Relaxed crystal structures

Hf7ZrO16 (P-42m), relaxed in r2SCAN:
{"group": "P-42m", "cell": {"a": 5.65, "c": 10.563}, "sites": [["Zr", "1a", 0, 0, 0], ["Hf", "1d", 0.5, 0.5, 0], ["Hf", "4n", 0.2502, 0.2502, 0.2507], ["Hf", "2f", 0.5, 0, 0.5], ["O", "2g", 0, 0, 0.2037], ["O", "2h", 0.5, 0.5, 0.2024], ["O", "4n", 0.2508, 0.2508, 0.049], ["O", "4n", 0.2502, 0.2502, 0.4524], ["O", "4m", 0, 0.5, 0.2983]]}

Ca2HfZrO6 (P42/n), relaxed in r2SCAN:
{"group": "P4_2/n", "origin": 2, "cell": {"a": 8.049, "c": 8.011}, "sites": [["Ca", "4e", 0.25, 0.75, 0.7732], ["Ca", "2a", 0.25, 0.25, 0.25], ["Ca", "2b", 0.25, 0.25, 0.75], ["Hf", "4c", 0, 0, 0], ["Zr", "4d", 0, 0, 0.5], ["O", "8g", 0.9528, 0.5474, 0.2509], ["O", "8g", 0.749, 0.9572, 0.5569], ["O", "8g", 0.751, 0.0592, 0.9626]]}

Hf6ZrSnO16 (P-42m), relaxed in r2SCAN:
{"group": "P-42m", "cell": {"a": 5.642, "c": 10.573}, "sites": [["Zr", "1a", 0, 0, 0], ["Sn", "1d", 0.5, 0.5, 0], ["Hf", "4n", 0.2501, 0.2501, 0.2502], ["Hf", "2f", 0.5, 0, 0.5], ["O", "2g", 0, 0, 0.2021], ["O", "2h", 0.5, 0.5, 0.2002], ["O", "4n", 0.2516, 0.2516, 0.0481], ["O", "4n", 0.2506, 0.2506, 0.4519], ["O", "4m", 0, 0.5, 0.2985]]}

ThHf6ZrO16 (P-42m), relaxed in r2SCAN:
{"group": "P-42m", "cell": {"a": 5.714, "c": 10.815}, "sites": [["Zr", "1a", 0, 0, 0], ["Th", "1d", 0.5, 0.5, 0], ["Hf", "4n", 0.2462, 0.2462, 0.2605], ["Hf", "2f", 0.5, 0, 0.5], ["O", "2g", 0, 0, 0.2129], ["O", "2h", 0.5, 0.5, 0.2175], ["O", "4n", 0.2363, 0.2363, 0.0631], ["O", "4n", 0.2485, 0.2485, 0.456], ["O", "4m", 0, 0.5, 0.3038]]}

Hf7SiO16 (P-4m2), relaxed in r2SCAN:
{"group": "P-4m2", "cell": {"a": 7.157, "c": 5.049}, "sites": [["Si", "1a", 0, 0, 0], ["Hf", "1b", 0.5, 0.5, 0], ["Hf", "2g", 0, 0.5, 0.0247], ["Hf", "4i", 0.2505, 0.2505, 0.5], ["O", "4j", 0.1937, 0, 0.1858], ["O", "4j", 0.301, 0, 0.6797], ["O", "4k", 0.2815, 0.5, 0.2433], ["O", "4k", 0.2094, 0.5, 0.7366]]}

Ca3MgHf2Zr2O12 (P42/n), relaxed in r2SCAN:
{"group": "P4_2/n", "origin": 2, "cell": {"a": 7.97, "c": 7.908}, "sites": [["Ca", "4e", 0.25, 0.75, 0.7738], ["Mg", "2a", 0.25, 0.25, 0.25], ["Ca", "2b", 0.25, 0.25, 0.75], ["Hf", "4c", 0, 0, 0], ["Zr", "4d", 0, 0, 0.5], ["O", "8g", 0.9498, 0.5496, 0.2508], ["O", "8g", 0.7487, 0.9392, 0.5727], ["O", "8g", 0.751, 0.0717, 0.9698]]}

Ca3MgHf3ZrO12 (P41), relaxed in r2SCAN:
{"group": "P4_1", "cell": {"a": 7.948, "c": 15.791}, "sites": [["Ca", "4a", 0.5046, 0.5079, 0.143], ["Ca", "4a", 0.0045, 0.0123, 0.1195], ["Ca", "4a", 0.0004, 0.4997, 0.1624], ["Mg", "4a", 0.5006, 0.0001, 0.1278], ["Zr", "4a", 0.2451, 0.2588, 0.007], ["Hf", "4a", 0.2448, 0.7449, 0.0077], ["Hf", "4a", 0.7551, 0.257, 0.0067], ["Hf", "4a", 0.7556, 0.7451, 0.0073], ["O", "4a", 0.3112, 0.9997, 0.04], ["O", "4a", 0.6882, 0.0011, 0.0383], ["O", "4a", 0.193, 0.5027, 0.9636], ["O", "4a", 0.8064, 0.5011, 0.964], ["O", "4a", -0.0012, 0.8236, 0.9923], ["O", "4a", 0.9978, 0.1799, 0.9863], ["O", "4a", 0.4987, 0.6846, 0.0179], ["O", "4a", 0.4996, 0.3216, 0.022], ["O", "4a", 0.1863, 0.2892, 0.1317], ["O", "4a", 0.7912, 0.6883, 0.1312], ["O", "4a", 0.1996, 0.6971, 0.1314], ["O", "4a", 0.804, 0.2989, 0.1308]]}

LiCa2YHf3ZrO12 (P41), relaxed in r2SCAN:
{"group": "P4_1", "cell": {"a": 7.949, "c": 15.822}, "sites": [["Ca", "4a", 0.5004, 0.5007, 0.143], ["Ca", "4a", 0.0002, -0.0013, 0.1178], ["Y", "4a", -0.0007, 0.5008, 0.1737], ["Li", "4a", 0.4991, -0.0006, 0.127], ["Zr", "4a", 0.2407, 0.2616, 0.0064], ["Hf", "4a", 0.242, 0.7401, 0.0065], ["Hf", "4a", 0.7591, 0.2608, 0.0063], ["Hf", "4a", 0.7588, 0.7394, 0.0063], ["O", "4a", 0.3074, 0.9987, 0.0326], ["O", "4a", 0.6939, -0.0001, 0.0322], ["O", "4a", 0.2047, 0.5014, 0.9627], ["O", "4a", 0.7963, 0.5001, 0.9636], ["O", "4a", 1.0003, 0.8207, 0.9874], ["O", "4a", 0.9993, 0.177, 0.9871], ["O", "4a", 0.5005, 0.6875, 0.0169], ["O", "4a", 0.5012, 0.3117, 0.0164], ["O", "4a", 0.1911, 0.3075, 0.1307], ["O", "4a", 0.8079, 0.6943, 0.13], ["O", "4a", 0.192, 0.6936, 0.1302], ["O", "4a", 0.8087, 0.3077, 0.1295]]}

Ca2Mg2Hf3ZrO12 (P41), relaxed in r2SCAN:
{"group": "P4_1", "cell": {"a": 7.851, "c": 15.652}, "sites": [["Ca", "4a", 0.5001, 0.5008, 0.143], ["Ca", "4a", 0.0004, -0.0011, 0.1153], ["Mg", "4a", -0.0005, 0.5011, 0.1295], ["Mg", "4a", 0.4997, -0.0011, 0.1291], ["Zr", "4a", 0.2497, 0.2503, 0.0042], ["Hf", "4a", 0.2499, 0.7501, 0.0041], ["Hf", "4a", 0.7499, 0.2502, 0.0042], ["Hf", "4a", 0.7498, 0.7501, 0.0041], ["O", "4a", 0.3009, 0.9989, 0.0476], ["O", "4a", 0.6979, 0.0002, 0.0466], ["O", "4a", 0.1981, 0.5016, 0.9606], ["O", "4a", 0.8009, 0.5003, 0.9613], ["O", "4a", 0.9997, 0.8199, 0.9851], ["O", "4a", 0.9989, 0.1793, 0.9846], ["O", "4a", 0.4998, 0.6805, 0.0233], ["O", "4a", 0.5006, 0.321, 0.0233], ["O", "4a", 0.1824, 0.3164, 0.1298], ["O", "4a", 0.8151, 0.6845, 0.129], ["O", "4a", 0.1839, 0.6843, 0.1292], ["O", "4a", 0.816, 0.3169, 0.1286]]}

Ca3MgHf3ZrO12 (P1), relaxed in r2SCAN:
{"group": "P1", "cell": {"a": 5.506, "b": 5.668, "c": 7.948, "alpha": 90.14, "beta": 89.95, "gamma": 89.86}, "sites": [["Ca", "1a", 0.988, 0.05, 0.25], ["Ca", "1a", 0.0036, 0.9474, 0.749], ["Ca", "1a", 0.4681, 0.4489, 0.7483], ["Mg", "1a", 0.4788, 0.5261, 0.252], ["Zr", "1a", -0.0168, 0.5036, 0.0012], ["Hf", "1a", 0.4902, -0.0027, 0.0003], ["Hf", "1a", -0.0165, 0.5022, 0.4966], ["Hf", "1a", 0.4902, -0.004, 0.4973], ["O", "1a", 0.1178, 0.4611, 0.2499], ["O", "1a", 0.8813, 0.5287, 0.7475], ["O", "1a", 0.592, 0.0458, 0.7482], ["O", "1a", 0.397, 0.9181, 0.2483], ["O", "1a", 0.662, 0.3243, 0.0697], ["O", "1a", 0.2881, 0.7033, 0.5587], ["O", "1a", 0.1828, 0.1996, 0.9485], ["O", "1a", 0.8078, 0.8167, 0.4517], ["O", "1a", 0.2889, 0.7063, 0.9358], ["O", "1a", 0.6659, 0.3203, 0.4294], ["O", "1a", 0.8112, 0.8241, 0.043], ["O", "1a", 0.1811, 0.198, 0.5468]]}

Ca3MgHf3ZrO12 (R3), relaxed in r2SCAN:
{"group": "R3", "cell": {"a": 5.498, "c": 29.783}, "sites": [["Mg", "3a", 0, 0, 0.1799], ["Ca", "3a", 0, 0, 0.3183], ["Ca", "3a", 0, 0, 0.6807], ["Ca", "3a", 0, 0, 0.8201], ["Zr", "3a", 0, 0, 0.0772], ["Hf", "3a", 0, 0, 0.4282], ["Hf", "3a", 0, 0, 0.5726], ["Hf", "3a", 0, 0, 0.9245], ["O", "9b", 0.6894, 0.9534, 0.1266], ["O", "9b", 0.6888, 0.9585, 0.6215], ["O", "9b", 0.3089, 0.0307, 0.3805], ["O", "9b", 0.3115, 0.0035, 0.8782]]}
